Relaxed crystal structures

RbNiBr3 (P63/mmc), relaxed in r2SCAN:
{"group": "P6_3/mmc", "cell": {"a": 7.371, "c": 6.231}, "sites": [["Rb", "2c", "1/3", "2/3", 0.25], ["Ni", "2a", 0, 0, 0], ["Br", "6h", 0.8413, 0.6826, 0.25]]}

Rb3Mo2Br9 (R3m), relaxed in r2SCAN:
{"group": "R3m", "cell": {"a": 7.54, "c": 27.773}, "sites": [["Rb", "3a", 0, 0, 0.33], ["Rb", "3a", 0, 0, 0.5411], ["Rb", "3a", 0, 0, 0.7859], ["Mo", "3a", 0, 0, 0.0505], ["Mo", "3a", 0, 0, 0.9443], ["Br", "9b", 0.832, 0.168, -0.0027], ["Br", "9b", 0.1633, 0.8367, 0.1017], ["Br", "9b", 0.1608, 0.8392, 0.8916]]}

Rb3W2Br9 (R3m), relaxed in r2SCAN:
{"group": "R3m", "cell": {"a": 7.626, "c": 26.825}, "sites": [["Rb", "3a", 0, 0, 0.332], ["Rb", "3a", 0, 0, 0.5444], ["Rb", "3a", 0, 0, 0.7865], ["W", "3a", 0, 0, 0.0485], ["W", "3a", 0, 0, 0.951], ["Br", "9b", 0.8266, 0.1734, -0.0005], ["Br", "9b", 0.1611, 0.8389, 0.1022], ["Br", "9b", 0.1588, 0.8412, 0.8957]]}

RbScBr3 (P63/mmc), relaxed in r2SCAN:
{"group": "P6_3/mmc", "cell": {"a": 7.736, "c": 6.126}, "sites": [["Rb", "2c", "1/3", "2/3", 0.25], ["Sc", "2a", 0, 0, 0], ["Br", "6h", 0.8307, 0.6614, 0.25]]}

RbNiBr3 (Pm-3m), relaxed in r2SCAN:
{"group": "Pm-3m", "cell": {"a": 5.14}, "sites": [["Rb", "1b", 0.5, 0.5, 0.5], ["Ni", "1a", 0, 0, 0], ["Br", "3d", 0.5, 0, 0]]}

RbNiCl3 (Pm-3m), relaxed in r2SCAN:
{"group": "Pm-3m", "cell": {"a": 4.844}, "sites": [["Rb", "1b", 0.5, 0.5, 0.5], ["Ni", "1a", 0, 0, 0], ["Cl", "3d", 0.5, 0, 0]]}

Rb3Ni2Br7 (I4/mmm), relaxed in r2SCAN:
{"group": "I4/mmm", "cell": {"a": 5.157, "c": 26.984}, "sites": [["Rb", "2b", 0, 0, 0.5], ["Rb", "4e", 0, 0, 0.3191], ["Ni", "4e", 0, 0, 0.0968], ["Br", "2a", 0, 0, 0], ["Br", "8g", 0, 0.5, 0.0939], ["Br", "4e", 0, 0, 0.1902]]}

Rb3Ru2Br9 (R3m), relaxed in r2SCAN:
{"group": "R3m", "cell": {"a": 7.437, "c": 27.328}, "sites": [["Rb", "3a", 0, 0, 0.3325], ["Rb", "3a", 0, 0, 0.5429], ["Rb", "3a", 0, 0, 0.7885], ["Ru", "3a", 0, 0, 0.0493], ["Ru", "3a", 0, 0, 0.9497], ["Br", "9b", 0.8354, 0.1646, -0.0005], ["Br", "9b", 0.1592, 0.8408, 0.1023], ["Br", "9b", 0.1575, 0.8425, 0.8958]]}

Rb4Ni3Cl10 (I4/mmm), relaxed in r2SCAN:
{"group": "I4/mmm", "cell": {"a": 4.857, "c": 35.313}, "sites": [["Rb", "4e", 0, 0, 0.4323], ["Rb", "4e", 0, 0, 0.2995], ["Ni", "2a", 0, 0, 0], ["Ni", "4e", 0, 0, 0.138], ["Cl", "4c", 0, 0.5, 0], ["Cl", "4e", 0, 0, 0.0685], ["Cl", "8g", 0, 0.5, 0.1363], ["Cl", "4e", 0, 0, 0.2053]]}
